Relaxed crystal structures

U3Si2 (P4/mbm), relaxed in r2SCAN:
{"group": "P4/mbm", "cell": {"a": 7.423, "c": 3.973}, "sites": [["U", "2a", 0, 0, 0], ["U", "4h", 0.1813, 0.6813, 0.5], ["Si", "4g", 0.3858, 0.8858, 0]]}
